Relaxed structures: P63/mmc C(0001) on P3121 BiPO4(10-10)

17 cells of C(0001) on 2 of BiPO4(10-10), with [5-4-10] along [0001]; the film is strained by +2.6% and −1.7% in the plane and +0.3% along its normal. The learned potential PET-MAD placed the film on the substrate, for up to three pairs of terminations. DFT then relaxed up to 6 Å on each side of the interface, with the rest of the substrate held and the rest of the film rigid, and the same atoms of each slab alone.

The slab of P3121 BiPO4(10-10) alone (18 Bi, 72 O and 18 P atoms), relaxed in r2SCAN+rVV10:
108
Lattice="6.4439 0 0 0 13.9054 0 0 0 30.24" pbc="T T F"
O 3.153 1.684 6.679
O 3.153 8.637 6.679
O 5.156 0.03 6.97
O 5.156 6.982 6.97
P 4.288 1.018 7.662
P 4.288 7.97 7.662
Bi 1.471 1.079 7.856
Bi 1.471 8.032 7.856
O 5.227 2.149 8.219
O 5.227 9.102 8.219
O 3.207 4.657 8.715
O 3.207 11.609 8.715
O 3.348 0.53 8.843
O 3.348 7.483 8.843
O 1.252 2.926 8.947
O 1.252 9.879 8.947
Bi 5.245 3.725 9.685
P 2.279 3.914 9.687
Bi 5.245 10.678 9.685
P 2.279 10.866 9.687
O 3.275 3.067 10.564
O 1.354 4.789 10.554
O 3.275 10.02 10.564
O 1.354 11.741 10.554
O 5.623 1.936 11.048
O 5.623 8.889 11.048
O 5.333 4.829 11.903
O 5.333 11.781 11.903
O 0.816 0.257 11.983
O 0.816 7.209 11.983
P 0 1.528 12.291
P 0 8.48 12.291
Bi 3.222 1.666 12.531
Bi 3.222 8.619 12.531
O 3.268 6.088 12.646
O 3.268 13.04 12.646
O 1.028 2.611 12.666
O 1.028 9.564 12.666
Bi 1.074 5.143 12.781
Bi 1.074 12.095 12.781
P 4.296 5.004 13.021
P 4.296 11.957 13.021
O 3.454 3.75 13.299
O 3.454 10.703 13.299
O 5.416 1.31 13.417
O 5.416 8.263 13.417
O 5.138 5.39 14.245
O 5.138 12.343 14.245
O 2.99 1.289 14.72
O 2.99 8.242 14.72
O 1.12 6.508 14.915
O 1.12 13.46 14.915
Bi 5.37 0.144 15.666
P 2.148 0.421 15.666
Bi 5.37 7.097 15.666
P 2.148 7.374 15.666
O 3.176 6.508 16.418
O 3.176 13.46 16.418
O 1.306 1.289 16.613
O 1.306 8.242 16.613
O 5.602 5.39 17.087
O 5.602 12.343 17.087
O 5.323 1.31 17.916
O 5.323 8.263 17.916
O 0.842 3.75 18.034
O 0.842 10.703 18.034
P 0 5.004 18.312
P 0 11.957 18.312
Bi 3.222 5.143 18.552
Bi 3.222 12.095 18.552
O 3.268 2.611 18.667
O 1.028 6.088 18.687
O 3.268 9.564 18.667
O 1.028 13.04 18.687
Bi 1.074 1.666 18.802
Bi 1.074 8.619 18.802
P 4.352 1.591 19.068
P 4.353 8.543 19.068
O 5.405 4.8 19.442
O 5.405 11.752 19.442
O 3.544 0.311 19.48
O 3.544 7.264 19.48
O 5.233 2.039 20.225
O 5.233 8.992 20.225
O 1.157 3.321 20.634
O 1.157 10.274 20.634
O 3.07 4.935 20.945
O 3.069 11.888 20.945
O 1.147 0.541 21.189
O 1.148 7.494 21.189
P 2.224 3.826 21.657
P 2.224 10.779 21.657
Bi 5.736 3.754 21.775
Bi 5.735 10.707 21.775
O 3.197 2.684 22.032
O 3.196 9.637 22.032
Bi 3.122 0.389 22.117
Bi 3.123 7.342 22.117
O 5.693 6.329 22.447
O 5.692 13.282 22.448
P 0.286 0.481 22.535
P 0.287 7.434 22.536
O 6.017 1.819 22.813
O 1.397 4.362 22.799
O 6.018 8.772 22.814
O 1.397 11.314 22.799
O 1.452 0.285 23.551
O 1.452 7.237 23.551

The strained slab of P63/mmc C(0001) alone (136 C atoms), relaxed in r2SCAN+rVV10:
136
Lattice="6.4439 0 0 0 13.9054 0 0 0 24" pbc="T T F"
C 5.55 0.632 6.949
C 1.377 1.453 6.95
C 3.652 2.272 6.949
C 1.756 3.906 6.948
C 4.03 4.728 6.949
C 6.309 5.546 6.949
C 2.134 6.361 6.95
C 4.41 7.181 6.949
C 4.789 9.633 6.95
C 0.623 10.454 6.95
C 1 12.906 6.949
C 1.883 0.099 6.952
C 4.161 0.918 6.952
C 6.429 1.732 6.953
C 2.259 2.55 6.951
C 5.928 3.088 6.95
C 4.535 3.372 6.952
C 0.364 4.189 6.952
C 2.637 5.005 6.952
C 4.916 5.824 6.951
C 0.745 6.645 6.953
C 3.017 7.456 6.952
C 0.244 8 6.951
C 5.296 8.277 6.952
C 2.515 8.813 6.95
C 1.124 9.098 6.953
C 3.396 9.912 6.952
C 5.674 10.729 6.952
C 2.896 11.271 6.95
C 1.504 11.551 6.952
C 5.17 12.085 6.95
C 3.779 12.371 6.953
C 6.052 13.182 6.951
C 3.276 13.728 6.95
C 1.962 0.123 10.338
C 0.568 0.397 10.341
C 4.236 0.935 10.337
C 2.846 1.221 10.339
C 0.066 1.755 10.338
C 5.118 2.033 10.338
C 2.342 2.577 10.338
C 0.949 2.854 10.34
C 4.616 3.389 10.338
C 3.226 3.672 10.341
C 0.446 4.211 10.34
C 5.498 4.489 10.341
C 2.719 5.026 10.34
C 1.328 5.307 10.34
C 4.992 5.844 10.336
C 3.601 6.125 10.339
C 0.824 6.662 10.335
C 5.875 6.941 10.339
C 3.096 7.482 10.338
C 1.704 7.762 10.341
C 5.374 8.299 10.338
C 3.983 8.578 10.342
C 1.204 9.12 10.338
C 6.255 9.398 10.34
C 3.477 9.934 10.336
C 2.087 10.217 10.339
C 5.753 10.754 10.335
C 4.361 11.031 10.34
C 1.585 11.574 10.335
C 0.192 11.851 10.34
C 3.856 12.387 10.337
C 2.466 12.673 10.34
C 6.129 13.205 10.339
C 4.739 13.485 10.341
C 1.938 0.08 13.734
C 5.603 0.618 13.734
C 4.212 0.897 13.734
C 1.433 1.436 13.734
C 0.043 1.715 13.734
C 3.707 2.254 13.734
C 2.317 2.533 13.734
C 5.982 3.072 13.734
C 4.591 3.351 13.734
C 1.812 3.89 13.734
C 0.422 4.169 13.734
C 4.086 4.708 13.734
C 2.696 4.987 13.734
C 6.361 5.526 13.734
C 4.97 5.805 13.734
C 2.191 6.344 13.734
C 0.801 6.623 13.734
C 4.465 7.162 13.734
C 3.075 7.441 13.734
C 0.296 7.98 13.734
C 5.349 8.259 13.734
C 2.57 8.798 13.734
C 1.18 9.077 13.734
C 4.845 9.616 13.734
C 3.454 9.895 13.734
C 0.675 10.434 13.734
C 5.729 10.713 13.734
C 2.949 11.252 13.734
C 1.559 11.531 13.734
C 5.224 12.07 13.734
C 3.833 12.349 13.734
C 1.054 12.888 13.734
C 6.108 13.167 13.734
C 3.328 13.706 13.734
C 1.971 0.124 17.259
C 0.58 0.403 17.259
C 4.245 0.942 17.259
C 2.855 1.221 17.259
C 0.075 1.76 17.259
C 5.129 2.039 17.259
C 2.35 2.578 17.259
C 0.959 2.857 17.259
C 4.624 3.396 17.259
C 3.234 3.675 17.259
C 0.454 4.214 17.259
C 5.508 4.493 17.259
C 2.729 5.032 17.259
C 1.338 5.311 17.259
C 5.003 5.85 17.259
C 3.613 6.129 17.259
C 0.833 6.668 17.259
C 5.887 6.947 17.259
C 3.108 7.486 17.259
C 1.717 7.765 17.259
C 5.382 8.304 17.259
C 3.992 8.583 17.259
C 1.213 9.122 17.259
C 6.266 9.401 17.259
C 3.487 9.94 17.259
C 2.096 10.219 17.259
C 5.761 10.758 17.259
C 4.371 11.037 17.259
C 1.592 11.576 17.259
C 0.201 11.855 17.259
C 3.866 12.394 17.259
C 2.475 12.673 17.259
C 6.14 13.211 17.259
C 4.75 13.491 17.259
